Relaxed structures from a DFT study of interstitial Cu at the quadruple Shockley stacking fault (4,4) on (0001) in SiC (P63mc); 4H polytype

They can include metastable forms, forms that only their symmetry keeps from distorting, and reference structures, such as a clean host or a free molecule. Many lattices were held, and may come from another functional. Learned potentials proposed many of the starting structures, and made any amorphous part.

A periodic cell with the fault and a point defect at one site (144 C, 1 Cu and 144 Si atoms, charge +1), relaxed in r2SCAN:
289
Lattice="9.2277 -5.3276 0 0 10.6552 0 0 0 30.1986" pbc="T T T"
Si 4.614 -2.663 0.004
Si 7.689 -2.663 0.004
Si 0 0.001 0.003
Si 3.076 0.001 0.004
Si 6.152 0.001 0.003
Si 1.538 2.665 0.004
Si 4.614 2.665 0.004
Si 7.69 2.665 0.004
Si 0 5.328 0.004
Si 3.076 5.328 0.003
Si 6.152 5.328 0.004
Si 1.538 7.992 0.004
C 4.613 -2.663 1.896
C 7.689 -2.663 1.896
C -0.001 0.001 1.896
C 3.075 0.001 1.896
C 6.151 0.001 1.896
C 1.537 2.664 1.896
C 4.613 2.664 1.896
C 7.689 2.664 1.896
C -0.001 5.328 1.896
C 3.075 5.328 1.896
C 6.151 5.328 1.896
C 1.537 7.992 1.896
Si 6.151 -3.551 2.514
Si 1.537 -0.887 2.515
Si 4.614 -0.887 2.515
Si 7.689 -0.887 2.515
Si -0.001 1.776 2.514
Si 3.075 1.777 2.515
Si 6.151 1.776 2.515
Si 1.538 4.441 2.514
Si 4.613 4.441 2.514
Si 7.689 4.44 2.515
Si -0.001 7.104 2.515
Si 3.075 7.104 2.515
C 6.151 -3.551 4.403
C 1.537 -0.887 4.403
C 4.614 -0.887 4.403
C 7.69 -0.888 4.403
C -0.001 1.776 4.403
C 3.075 1.776 4.403
C 6.151 1.776 4.403
C 1.538 4.441 4.403
C 4.613 4.441 4.403
C 7.689 4.44 4.404
C -0.001 7.104 4.403
C 3.075 7.104 4.403
Si 7.688 -4.439 5.028
Si 3.075 -1.774 5.026
Si 6.152 -1.776 5.028
Si 1.537 0.888 5.027
Si 4.613 0.888 5.027
Si 7.69 0.888 5.028
Si 0.001 3.552 5.026
Si 3.075 3.552 5.027
Si 6.15 3.552 5.026
Si 9.226 3.552 5.028
Si 1.537 6.217 5.028
Si 4.613 6.217 5.028
C 3.075 -1.772 6.921
C 6.153 -1.777 6.924
C 1.537 0.888 6.924
C 4.614 0.888 6.924
C 7.691 0.887 6.924
C 0.003 3.55 6.922
C 6.148 3.55 6.922
C 3.075 3.552 6.924
C 9.225 3.551 6.924
C 1.538 6.218 6.924
C 4.613 6.218 6.924
C 7.688 6.214 6.924
Si 6.151 -3.552 7.543
Si 9.226 -3.553 7.537
Si 4.615 -0.888 7.537
Si 7.695 -0.891 7.536
Si 3.075 1.776 7.539
Si 6.153 1.774 7.537
Si 1.538 4.441 7.537
Si 4.613 4.441 7.537
Si 7.683 4.436 7.536
Si 0 7.104 7.543
Si 3.076 7.11 7.536
Si 1.536 9.767 7.537
C 6.152 -3.552 9.438
C 9.225 -3.557 9.432
C 4.619 -0.887 9.432
C 7.704 -0.896 9.427
C 3.076 1.775 9.434
C 6.154 1.77 9.432
C 1.541 4.444 9.432
C 4.61 4.444 9.432
C 7.676 4.431 9.427
C 0 7.103 9.438
C 3.076 7.12 9.427
C 1.532 9.768 9.432
Si 3.076 -0.003 10.042
Si 6.171 -0.012 10.026
Si 1.535 2.665 10.042
Si 4.616 2.665 10.042
Si 9.208 5.316 10.026
Si 3.076 5.35 10.026
Si 4.617 -2.66 10.058
Si 7.692 -2.669 10.058
Si 7.687 2.658 10.058
Si 0.005 5.328 10.058
Si 6.146 5.328 10.058
Si 1.535 7.995 10.058
C 3.076 -0.027 11.932
C 6.236 -0.049 11.92
C 1.515 2.677 11.932
C 4.637 2.677 11.932
C 9.144 5.279 11.92
C 3.076 5.425 11.92
C 4.622 -2.651 11.955
C 7.697 -2.678 11.955
C 7.683 2.65 11.955
C 0.015 5.328 11.955
C 6.137 5.328 11.955
C 1.53 8.004 11.955
Si 1.384 0.799 12.515
Si 4.768 0.798 12.514
Si 3.076 3.73 12.514
Si 6.171 -1.804 12.589
Si 9.22 -1.772 12.59
Si 7.723 0.885 12.589
Si 9.209 3.524 12.589
Si 6.159 3.555 12.59
Si 1.523 6.245 12.589
Si 4.629 6.245 12.589
Si 7.657 6.213 12.589
Si 3.076 8.87 12.59
Cu 3.077 1.776 13.246
C 3.076 -1.775 14.478
C 6.157 -1.78 14.474
C 1.512 0.872 14.5
C 4.641 0.872 14.5
C 7.696 0.884 14.474
C 9.223 3.548 14.474
C 0.002 3.55 14.478
C 3.076 3.582 14.5
C 6.151 3.55 14.478
C 1.538 6.221 14.474
C 4.615 6.221 14.475
C 7.685 6.212 14.475
Si 6.152 -3.552 15.117
Si 9.214 -3.551 15.123
Si 4.62 -0.902 15.123
Si 7.692 -0.89 15.117
Si 6.167 1.777 15.123
Si 7.688 4.438 15.117
Si 1.529 4.45 15.123
Si 4.623 4.45 15.123
Si 0 7.103 15.117
Si 3.076 7.105 15.117
Si 1.533 9.753 15.123
Si 3.076 1.775 15.322
C 6.152 -3.552 17.006
C 9.227 -3.552 17.013
C 4.615 -0.89 17.013
C 7.69 -0.888 17.006
C 6.154 1.776 17.013
C 1.537 4.44 17.013
C 4.616 4.44 17.013
C 7.69 4.439 17.006
C 0.001 7.103 17.005
C 3.077 7.103 17.006
C 1.538 9.765 17.013
C 3.077 1.775 17.12
Si 6.155 -1.779 17.641
Si 9.226 -1.775 17.644
Si 7.694 0.886 17.641
Si 9.226 3.549 17.641
Si 6.155 3.553 17.644
Si 1.538 6.218 17.641
Si 4.615 6.219 17.642
Si 7.687 6.214 17.642
Si 3.077 8.876 17.644
Si 1.515 0.874 17.674
Si 4.638 0.874 17.674
Si 3.077 3.579 17.674
C 3.077 -1.776 19.523
C 6.154 -1.777 19.522
C 1.532 0.884 19.541
C 4.621 0.884 19.541
C 7.692 0.887 19.522
C 0.001 3.552 19.523
C 3.077 3.559 19.541
C 6.153 3.552 19.523
C 1.539 6.217 19.522
C 4.614 6.217 19.522
C 7.689 6.214 19.522
C -0.001 8.879 19.522
Si 4.616 -2.663 20.155
Si 7.691 -2.665 20.155
Si 3.077 -0.004 20.162
Si 6.159 -0.004 20.163
Si 1.536 2.665 20.162
Si 4.618 2.665 20.162
Si 7.69 2.662 20.155
Si 0.002 5.328 20.155
Si 3.077 5.335 20.163
Si 6.152 5.328 20.155
Si 9.222 5.324 20.163
Si 1.538 7.992 20.155
C 4.615 -2.663 22.035
C 7.691 -2.664 22.035
C 3.077 0 22.04
C 6.155 -0.001 22.04
C 1.538 2.664 22.04
C 4.615 2.664 22.04
C 7.69 2.663 22.035
C 0.002 5.328 22.036
C 3.077 5.331 22.04
C 6.152 5.328 22.036
C 9.226 5.326 22.04
C 1.538 7.992 22.036
Si 6.153 -3.552 22.665
Si 1.538 -0.888 22.667
Si 4.616 -0.888 22.667
Si 7.693 -0.889 22.667
Si 0 1.776 22.667
Si 3.077 1.776 22.667
Si 6.154 1.775 22.667
Si 1.539 4.441 22.667
Si 4.615 4.441 22.667
Si 7.689 4.439 22.667
Si 0.001 7.104 22.665
Si 3.077 7.106 22.667
C 6.152 -3.552 24.546
C 1.538 -0.888 24.547
C 4.615 -0.888 24.547
C 7.691 -0.888 24.547
C 0 1.776 24.547
C 3.077 1.776 24.547
C 6.153 1.776 24.547
C 1.539 4.44 24.547
C 4.614 4.44 24.547
C 7.689 4.439 24.547
C 0.001 7.104 24.546
C 3.077 7.105 24.547
Si 7.69 -4.44 25.178
Si 3.077 -1.775 25.179
Si 6.153 -1.776 25.178
Si 1.538 0.888 25.179
Si 4.615 0.888 25.179
Si 7.691 0.888 25.178
Si 0.001 3.552 25.179
Si 3.077 3.552 25.179
Si 6.152 3.552 25.179
Si 1.539 6.216 25.178
Si 4.614 6.216 25.178
Si 0 8.879 25.178
C 7.69 -4.439 27.067
C 3.076 -1.775 27.067
C 6.152 -1.776 27.067
C 1.538 0.888 27.067
C 4.614 0.888 27.067
C 7.69 0.888 27.067
C 0 3.552 27.067
C 3.076 3.552 27.067
C 6.152 3.552 27.067
C 1.538 6.216 27.067
C 4.614 6.216 27.067
C 0 8.88 27.067
Si 6.152 -3.551 27.69
Si 1.538 -0.887 27.69
Si 4.614 -0.887 27.69
Si 7.69 -0.887 27.69
Si 0 1.776 27.69
Si 3.076 1.776 27.69
Si 6.152 1.776 27.69
Si 1.538 4.44 27.69
Si 4.614 4.44 27.69
Si 7.69 4.44 27.69
Si 0 7.104 27.69
Si 3.076 7.104 27.69
C 6.152 -3.551 29.574
C 1.538 -0.887 29.574
C 4.614 -0.887 29.574
C 7.69 -0.887 29.574
C 0 1.777 29.574
C 3.076 1.777 29.574
C 6.152 1.777 29.574
C 1.538 4.44 29.574
C 4.614 4.44 29.574
C 7.689 4.44 29.574
C 0 7.104 29.574
C 3.076 7.104 29.574

A periodic cell with the fault and a point defect at one site (144 C, 1 Cu and 144 Si atoms, charge +1), relaxed in r2SCAN:
289
Lattice="9.2277 -5.3276 0 0 10.6552 0 0 0 30.1986" pbc="T T T"
Si 4.614 -2.664 0.015
Si 7.689 -2.664 0.015
Si 0 0 0.015
Si 3.076 0 0.015
Si 6.152 0 0.015
Si 1.538 2.664 0.015
Si 4.614 2.664 0.015
Si 7.69 2.663 0.015
Si 0 5.328 0.015
Si 3.076 5.328 0.016
Si 6.151 5.328 0.015
Si 1.538 7.991 0.015
C 4.613 -2.664 1.903
C 7.689 -2.664 1.903
C -0.001 0 1.903
C 3.075 0 1.903
C 6.151 0 1.904
C 1.537 2.664 1.903
C 4.613 2.664 1.903
C 7.689 2.664 1.903
C -0.001 5.328 1.903
C 3.075 5.328 1.904
C 6.151 5.328 1.903
C 1.537 7.991 1.903
Si 6.151 -3.552 2.526
Si 1.537 -0.888 2.526
Si 4.613 -0.888 2.526
Si 7.689 -0.888 2.526
Si -0.001 1.776 2.526
Si 3.075 1.776 2.526
Si 6.151 1.776 2.526
Si 1.537 4.44 2.526
Si 4.613 4.44 2.526
Si 7.689 4.44 2.526
Si -0.001 7.104 2.526
Si 3.075 7.104 2.526
C 6.152 -3.552 4.41
C 1.538 -0.888 4.41
C 4.614 -0.888 4.41
C 7.69 -0.888 4.41
C 0 1.775 4.41
C 3.076 1.776 4.41
C 6.152 1.776 4.41
C 1.538 4.439 4.41
C 4.614 4.44 4.41
C 7.69 4.44 4.41
C 0 7.103 4.41
C 3.076 7.103 4.41
Si 7.69 -4.44 5.038
Si 3.076 -1.776 5.038
Si 6.152 -1.776 5.038
Si 1.538 0.888 5.038
Si 4.614 0.888 5.038
Si 7.69 0.888 5.038
Si 0 3.551 5.038
Si 3.076 3.552 5.038
Si 6.152 3.552 5.038
Si 1.538 6.215 5.038
Si 4.614 6.216 5.038
Si 0 8.879 5.038
C 7.69 -4.44 6.931
C 3.076 -1.775 6.93
C 6.152 -1.776 6.93
C 1.538 0.888 6.931
C 4.614 0.888 6.93
C 7.69 0.888 6.93
C 0 3.551 6.93
C 3.076 3.552 6.93
C 6.152 3.552 6.93
C 1.538 6.216 6.93
C 4.614 6.216 6.93
C 0 8.879 6.931
Si 6.152 -3.552 7.549
Si 4.614 -0.888 7.549
Si 7.69 -0.888 7.549
Si 3.076 1.776 7.549
Si 6.152 1.776 7.549
Si 1.538 4.44 7.549
Si 4.614 4.44 7.549
Si 0 7.103 7.549
Si 3.076 7.104 7.549
Si 1.538 -0.888 7.55
Si 0 1.776 7.55
Si 7.69 4.44 7.55
C 6.152 -3.551 9.439
C 1.538 -0.888 9.44
C 4.614 -0.887 9.438
C 7.69 -0.888 9.438
C 0 1.776 9.44
C 3.076 1.776 9.439
C 6.152 1.776 9.438
C 1.538 4.44 9.438
C 4.614 4.44 9.438
C 7.69 4.44 9.44
C 0 7.104 9.439
C 3.076 7.104 9.438
Si 4.614 -2.663 10.057
Si 7.69 -2.663 10.058
Si 0 0 10.06
Si 3.076 0 10.058
Si 6.152 0 10.055
Si 1.539 2.664 10.058
Si 4.614 2.664 10.057
Si 7.69 2.664 10.058
Si 0 5.328 10.057
Si 3.076 5.328 10.055
Si 6.152 5.328 10.058
Si 1.538 7.991 10.058
C 4.615 -2.664 11.949
C 6.152 0 11.945
C 4.614 2.664 11.948
C 0.001 5.328 11.949
C 3.076 5.328 11.945
C 7.69 -2.663 11.951
C 0 0 11.956
C 3.078 0 11.951
C 1.539 2.665 11.951
C 7.689 2.663 11.951
C 6.151 5.328 11.951
C 1.539 7.991 11.951
Si 7.688 -4.438 12.568
Si 3.078 -1.777 12.567
Si 6.152 -1.773 12.564
Si 1.541 0.889 12.568
Si 4.618 0.887 12.564
Si 7.688 0.886 12.564
Si 0.001 3.554 12.567
Si 3.077 3.555 12.564
Si 6.15 3.551 12.567
Si 1.54 6.213 12.564
Si 4.611 6.215 12.564
Si 0 8.876 12.568
C 7.685 -4.437 14.467
C 3.08 -1.778 14.46
C 6.15 -1.77 14.457
C 1.545 0.891 14.467
C 4.622 0.887 14.457
C 7.686 0.881 14.456
C 6.149 3.549 14.46
C 0.001 3.555 14.46
C 3.08 3.558 14.456
C 1.543 6.209 14.457
C 4.608 6.214 14.456
C 0.001 8.872 14.467
Si 6.133 -3.541 15.06
Si 1.545 -0.892 15.076
Si 4.613 -0.885 15.089
Si 7.689 -0.892 15.089
Si 0.001 1.782 15.076
Si 3.097 1.787 15.06
Si 6.157 1.775 15.089
Si 1.541 4.436 15.089
Si 4.617 4.443 15.089
Si 7.685 4.436 15.076
Si 0.001 7.08 15.06
Si 3.073 7.103 15.089
C 6.071 -3.506 16.958
C 1.563 -0.903 16.97
C 4.61 -0.876 16.99
C 7.683 -0.901 16.99
C 0.002 1.801 16.97
C 3.16 1.822 16.958
C 6.168 1.773 16.99
C 1.548 4.427 16.99
C 7.668 4.425 16.97
C 4.622 4.452 16.99
C 0.002 7.007 16.958
C 3.063 7.101 16.99
Si 1.69 0.974 17.546
Si 7.541 6.3 17.548
Si 0.001 8.705 17.547
Si 3.087 -1.782 17.625
Si 6.136 -1.75 17.624
Si 4.648 0.888 17.625
Si 7.677 0.858 17.624
Si 6.144 3.545 17.625
Si 0.002 3.561 17.625
Si 3.095 3.578 17.624
Si 1.554 6.186 17.624
Si 4.584 6.216 17.624
Cu 0.004 -0.001 18.301
C 3.078 -1.778 19.512
C 6.15 -1.774 19.51
C 1.566 0.901 19.539
C 4.62 0.888 19.51
C 7.691 0.881 19.51
C 6.153 3.55 19.512
C 0.002 3.55 19.512
C 3.081 3.554 19.51
C 1.54 6.208 19.51
C 4.611 6.216 19.51
C 7.665 6.229 19.539
C 0.001 8.847 19.538
Si 4.616 -2.665 20.147
Si 6.153 -0.002 20.149
Si 4.615 2.662 20.147
Si 0.002 5.326 20.147
Si 3.078 5.326 20.149
Si 7.688 -2.651 20.154
Si 3.092 -0.006 20.154
Si 1.543 2.677 20.154
Si 7.68 2.652 20.154
Si 6.139 5.321 20.154
Si 1.551 7.979 20.154
Si 0.001 10.653 20.364
C 4.618 -2.666 22.031
C 7.693 -2.663 22.039
C 3.08 -0.005 22.039
C 6.154 -0.001 22.032
C 1.538 2.665 22.039
C 4.613 2.661 22.031
C 7.688 2.662 22.039
C 0.002 5.328 22.031
C 3.077 5.326 22.032
C 6.152 5.323 22.039
C 1.543 7.989 22.039
C 0.002 -0.002 22.154
Si 6.153 -3.553 22.668
Si 1.565 -0.904 22.703
Si 4.62 -0.892 22.669
Si 7.692 -0.885 22.669
Si 0.002 1.803 22.703
Si 3.078 1.774 22.669
Si 6.149 1.772 22.669
Si 1.539 4.443 22.669
Si 4.611 4.435 22.669
Si 7.666 4.424 22.703
Si 0.002 7.102 22.668
Si 3.082 7.1 22.669
C 6.153 -3.553 24.549
C 4.616 -0.89 24.549
C 7.691 -0.887 24.549
C 3.076 1.775 24.549
C 6.151 1.774 24.549
C 1.538 4.441 24.549
C 4.613 4.437 24.549
C 0.001 7.103 24.549
C 3.079 7.102 24.549
C 1.546 -0.893 24.569
C 0.001 1.783 24.569
C 7.684 4.434 24.569
Si 7.688 -4.439 25.193
Si 3.084 -1.781 25.194
Si 6.154 -1.776 25.185
Si 1.542 0.888 25.193
Si 4.614 0.886 25.185
Si 7.689 0.888 25.186
Si 6.146 3.547 25.194
Si 0.001 3.559 25.194
Si 3.075 3.551 25.185
Si 1.54 6.216 25.185
Si 4.615 6.213 25.185
Si 0.001 8.875 25.193
C 7.689 -4.44 27.076
C 3.079 -1.778 27.077
C 6.153 -1.776 27.072
C 1.539 0.887 27.076
C 4.613 0.887 27.072
C 7.69 0.888 27.072
C 6.149 3.549 27.077
C 0 3.554 27.077
C 3.075 3.551 27.072
C 1.539 6.216 27.072
C 4.615 6.214 27.072
C 0 8.878 27.076
Si 6.151 -3.552 27.701
Si 1.539 -0.889 27.702
Si 4.616 -0.889 27.701
Si 7.69 -0.887 27.701
Si 0 1.776 27.702
Si 3.077 1.776 27.701
Si 6.151 1.774 27.701
Si 1.539 4.441 27.701
Si 4.613 4.439 27.701
Si 7.689 4.439 27.702
Si 0 7.102 27.701
Si 3.077 7.102 27.701
C 6.151 -3.552 29.581
C 1.538 -0.888 29.582
C 4.614 -0.888 29.581
C 7.689 -0.887 29.581
C 0 1.776 29.582
C 3.076 1.776 29.581
C 6.151 1.775 29.582
C 1.538 4.44 29.581
C 4.613 4.44 29.582
C 7.689 4.439 29.581
C 0 7.103 29.581
C 3.076 7.103 29.581

A periodic cell with the fault and a point defect at one site (144 C, 1 Cu and 144 Si atoms, charge +1), relaxed in r2SCAN:
289
Lattice="9.2277 -5.3276 0 0 10.6552 0 0 0 30.1986" pbc="T T T"
Si 4.614 -2.664 0.004
Si 7.69 -2.664 0.004
Si 0 0 0.004
Si 3.076 0 0.004
Si 6.152 0 0.004
Si 1.538 2.664 0.004
Si 4.614 2.664 0.004
Si 7.69 2.664 0.004
Si 0 5.327 0.004
Si 3.076 5.327 0.004
Si 6.152 5.327 0.004
Si 1.538 7.991 0.004
C 4.614 -2.664 1.896
C 7.69 -2.664 1.896
C 0 0 1.896
C 3.076 0 1.897
C 6.152 0 1.896
C 1.538 2.664 1.896
C 4.614 2.664 1.896
C 7.69 2.664 1.896
C 0 5.328 1.896
C 3.076 5.328 1.896
C 6.152 5.327 1.896
C 1.538 7.991 1.896
Si 6.152 -3.552 2.516
Si 1.538 -0.888 2.516
Si 4.614 -0.888 2.516
Si 7.69 -0.888 2.516
Si 0 1.776 2.515
Si 3.076 1.776 2.516
Si 6.152 1.776 2.516
Si 1.538 4.44 2.515
Si 4.614 4.44 2.516
Si 7.69 4.44 2.515
Si 0 7.103 2.515
Si 3.076 7.103 2.516
C 6.152 -3.552 4.404
C 1.538 -0.888 4.404
C 4.614 -0.888 4.404
C 7.69 -0.888 4.404
C 0 1.776 4.404
C 3.076 1.776 4.404
C 6.152 1.776 4.404
C 1.538 4.44 4.404
C 4.614 4.44 4.404
C 7.689 4.44 4.404
C 0 7.103 4.404
C 3.076 7.103 4.404
Si 7.69 -4.44 5.029
Si 3.076 -1.776 5.028
Si 6.153 -1.777 5.028
Si 1.538 0.888 5.028
Si 4.614 0.888 5.028
Si 7.69 0.888 5.029
Si 0.001 3.552 5.029
Si 3.076 3.553 5.028
Si 6.151 3.552 5.029
Si 9.227 3.551 5.028
Si 1.538 6.216 5.029
Si 4.614 6.216 5.029
C 7.691 -4.441 6.926
C 3.076 -1.776 6.924
C 6.155 -1.777 6.924
C 1.538 0.888 6.925
C 4.614 0.888 6.925
C 7.689 0.887 6.926
C 0.002 3.552 6.925
C 3.076 3.555 6.924
C 6.151 3.552 6.925
C 9.225 3.55 6.924
C 1.538 6.217 6.926
C 4.615 6.217 6.925
Si 6.155 -3.553 7.541
Si 4.617 -0.89 7.536
Si 7.692 -0.889 7.541
Si 0 1.776 7.542
Si 3.076 1.78 7.536
Si 6.152 1.776 7.542
Si 9.226 1.775 7.541
Si 1.539 4.442 7.541
Si 4.614 4.442 7.541
Si 7.688 4.438 7.541
Si 3.076 7.104 7.542
Si 1.535 9.766 7.536
C 6.157 -3.554 9.434
C 4.619 -0.891 9.428
C 7.694 -0.891 9.435
C 0.001 1.776 9.438
C 3.076 1.782 9.428
C 6.152 1.776 9.438
C 9.223 1.774 9.435
C 1.539 4.445 9.435
C 4.614 4.445 9.434
C 7.686 4.437 9.435
C 3.076 7.104 9.438
C 1.533 9.765 9.428
Si 4.622 -2.668 10.045
Si 3.076 0 10.017
Si 6.16 -0.004 10.045
Si 1.538 2.672 10.045
Si 4.615 2.672 10.045
Si 9.22 5.324 10.045
Si 1.531 7.987 10.045
Si 7.691 -2.664 10.06
Si 7.689 2.663 10.06
Si 0 5.328 10.059
Si 3.076 5.329 10.06
Si 6.152 5.328 10.059
C 3.076 0 11.871
C 6.179 -0.008 11.943
C 1.532 2.691 11.943
C 4.621 2.691 11.943
C 9.202 5.32 11.943
C 1.518 7.972 11.943
C 4.635 7.972 11.943
C 7.691 -2.664 11.957
C 7.69 2.664 11.957
C 0.001 5.328 11.955
C 3.077 5.328 11.957
C 6.152 5.328 11.955
Si 1.454 0.937 12.511
Si 4.699 0.937 12.511
Si 3.077 8.782 12.511
Si 6.158 -1.779 12.584
Si 9.218 -1.765 12.586
Si 7.705 0.891 12.586
Si 9.223 3.549 12.583
Si 3.077 3.558 12.583
Si 6.163 3.563 12.586
Si 1.534 6.201 12.586
Si 4.619 6.201 12.586
Si 7.676 6.219 12.586
Cu 3.077 -0.001 13.834
C 6.176 -1.789 14.475
C 1.475 0.924 14.507
C 4.678 0.924 14.507
C 7.696 0.887 14.477
C 9.205 3.538 14.475
C -0.001 3.557 14.477
C 3.077 3.579 14.475
C 6.154 3.557 14.477
C 1.535 6.211 14.477
C 4.618 6.211 14.477
C 7.685 6.214 14.477
C 3.077 8.806 14.507
Si 9.197 -3.534 15.127
Si 7.701 -0.883 15.118
Si 6.184 1.794 15.127
Si 1.529 4.446 15.118
Si 4.624 4.446 15.118
Si 7.68 4.444 15.118
Si -0.001 7.092 15.118
Si 3.077 7.067 15.127
Si 6.154 7.092 15.118
Si 4.696 -0.935 15.186
Si 3.077 1.87 15.186
Si 1.457 9.72 15.186
C 6.151 -3.552 17.008
C 9.221 -3.547 17.012
C 4.621 -0.892 17.038
C 7.69 -0.887 17.008
C 3.077 1.783 17.038
C 6.16 1.78 17.012
C 1.538 4.438 17.008
C 4.616 4.438 17.008
C 7.691 4.441 17.008
C 0.002 7.103 17.008
C 3.077 7.094 17.012
C 1.533 9.764 17.038
Si 7.693 0.888 17.645
Si -0.001 3.554 17.645
Si 6.154 3.554 17.645
Si 1.537 6.213 17.645
Si 4.616 6.213 17.645
Si 7.688 6.215 17.645
Si 6.164 -1.783 17.657
Si 1.528 0.894 17.651
Si 4.625 0.894 17.65
Si 9.217 3.545 17.657
Si 3.077 3.565 17.657
Si 3.077 8.867 17.651
C 7.69 -4.44 19.523
C 6.156 -1.778 19.529
C 1.537 0.889 19.525
C 4.617 0.889 19.525
C 7.691 0.887 19.523
C 9.225 3.55 19.529
C 0.001 3.552 19.523
C 3.077 3.556 19.529
C 6.153 3.552 19.523
C 1.538 6.215 19.523
C 4.615 6.215 19.523
C 3.077 8.877 19.525
Si 4.616 -2.666 20.158
Si 7.693 -2.666 20.159
Si 3.077 0 20.155
Si 6.155 0 20.158
Si 1.538 2.665 20.158
Si 4.616 2.665 20.158
Si 7.688 2.662 20.159
Si 0.001 5.327 20.157
Si 3.077 5.33 20.159
Si 6.153 5.327 20.157
Si 9.226 5.327 20.158
Si 1.538 7.99 20.158
C 4.615 -2.664 22.036
C 7.691 -2.665 22.037
C 0 0 22.036
C 3.077 0 22.034
C 6.153 0 22.036
C 1.538 2.664 22.036
C 4.615 2.664 22.036
C 7.689 2.663 22.037
C 0.001 5.327 22.036
C 3.077 5.329 22.037
C 6.152 5.327 22.036
C 1.538 7.991 22.036
Si 6.153 -3.552 22.666
Si 1.539 -0.888 22.665
Si 4.615 -0.888 22.665
Si 7.691 -0.888 22.666
Si 0.001 1.775 22.666
Si 3.077 1.776 22.665
Si 6.152 1.775 22.666
Si 1.539 4.44 22.666
Si 4.615 4.44 22.666
Si 7.69 4.439 22.666
Si 0 7.103 22.666
Si 3.077 7.104 22.666
C 6.152 -3.552 24.546
C 1.539 -0.888 24.545
C 4.614 -0.888 24.545
C 7.69 -0.888 24.546
C 0.001 1.775 24.546
C 3.076 1.775 24.545
C 6.152 1.775 24.546
C 1.538 4.439 24.546
C 4.614 4.439 24.546
C 7.69 4.439 24.546
C 0.001 7.103 24.546
C 3.076 7.103 24.546
Si 7.69 -4.44 25.178
Si 3.077 -1.776 25.178
Si 6.152 -1.776 25.178
Si 1.539 0.888 25.178
Si 4.614 0.888 25.178
Si 7.69 0.888 25.178
Si 0.001 3.551 25.178
Si 3.077 3.551 25.178
Si 6.152 3.551 25.178
Si 1.539 6.215 25.178
Si 4.614 6.215 25.178
Si 0.001 8.879 25.178
C 7.69 -4.44 27.066
C 3.076 -1.776 27.066
C 6.152 -1.776 27.066
C 1.538 0.888 27.066
C 4.614 0.888 27.066
C 7.69 0.888 27.066
C 0 3.551 27.066
C 3.076 3.551 27.066
C 6.152 3.551 27.066
C 1.538 6.215 27.066
C 4.614 6.215 27.066
C 0 8.879 27.066
Si 6.152 -3.552 27.69
Si 1.538 -0.888 27.69
Si 4.614 -0.888 27.69
Si 7.69 -0.888 27.69
Si 0 1.776 27.69
Si 3.076 1.776 27.69
Si 6.152 1.776 27.69
Si 1.538 4.439 27.69
Si 4.614 4.439 27.69
Si 7.69 4.439 27.69
Si 0 7.103 27.69
Si 3.076 7.103 27.69
C 6.152 -3.552 29.574
C 1.538 -0.888 29.574
C 4.614 -0.888 29.574
C 7.69 -0.888 29.574
C 0 1.776 29.574
C 3.076 1.776 29.574
C 6.152 1.776 29.574
C 1.538 4.439 29.574
C 4.614 4.439 29.574
C 7.69 4.439 29.574
C 0 7.103 29.574
C 3.076 7.103 29.574
